Relaxed crystal structures

BaTh2O2N2 (R-3m), relaxed in r2SCAN+rVV10:
{"group": "R-3m", "cell": {"a": 3.923, "c": 27.414}, "sites": [["Ba", "3a", 0, 0, 0], ["Th", "6c", 0, 0, 0.2206], ["N", "6c", 0, 0, 0.1338], ["O", "6c", 0, 0, 0.3896]]}

SrTh2O2N2 (R-3m), relaxed in r2SCAN+rVV10:
{"group": "R-3m", "cell": {"a": 3.881, "c": 26.513}, "sites": [["Sr", "3a", 0, 0, 0], ["Th", "6c", 0, 0, 0.223], ["N", "6c", 0, 0, 0.1326], ["O", "6c", 0, 0, 0.3847]]}

Th3O4S2 (I4/mmm), relaxed in r2SCAN+rVV10:
{"group": "I4/mmm", "cell": {"a": 3.953, "c": 19.145}, "sites": [["Th", "2a", 0, 0, 0], ["Th", "4e", 0, 0, 0.3559], ["S", "4e", 0, 0, 0.2009], ["O", "8g", 0, 0.5, 0.0722]]}

Th2O3Se (P4/nmm), relaxed in r2SCAN+rVV10:
{"group": "P4/nmm", "origin": 2, "cell": {"a": 3.978, "c": 12.705}, "sites": [["Th", "2c", 0.25, 0.25, 0.8904], ["Th", "2c", 0.25, 0.25, 0.3253], ["Se", "2c", 0.25, 0.25, 0.5769], ["O", "2a", 0.75, 0.25, 0], ["O", "4f", 0.75, 0.25, 0.2179]]}

Th3O4S2 (P4/nmm), relaxed in r2SCAN+rVV10:
{"group": "P4/nmm", "origin": 2, "cell": {"a": 3.957, "c": 19.119}, "sites": [["Th", "2c", 0.25, 0.25, 0.0707], ["Th", "2c", 0.25, 0.25, 0.7171], ["Th", "2c", 0.25, 0.25, 0.4269], ["S", "2c", 0.25, 0.25, 0.226], ["S", "2c", 0.25, 0.25, 0.8723], ["O", "2a", 0.75, 0.25, 0], ["O", "2b", 0.75, 0.25, 0.5], ["O", "4f", 0.75, 0.25, 0.3547]]}

Th3O4S2 (Pnma), relaxed in r2SCAN+rVV10:
{"group": "Pnma", "cell": {"a": 7.023, "b": 11.917, "c": 7.204}, "sites": [["Th", "4c", 0.2159, 0.75, 0.092], ["Th", "8d", 0.1942, 0.0906, 0.1235], ["O", "4c", 0.3653, 0.75, 0.4465], ["O", "8d", 0.3688, 0.0849, 0.4192], ["O", "4c", 0.1275, 0.25, 0.3071], ["S", "8d", 0.0233, 0.5916, 0.3407]]}
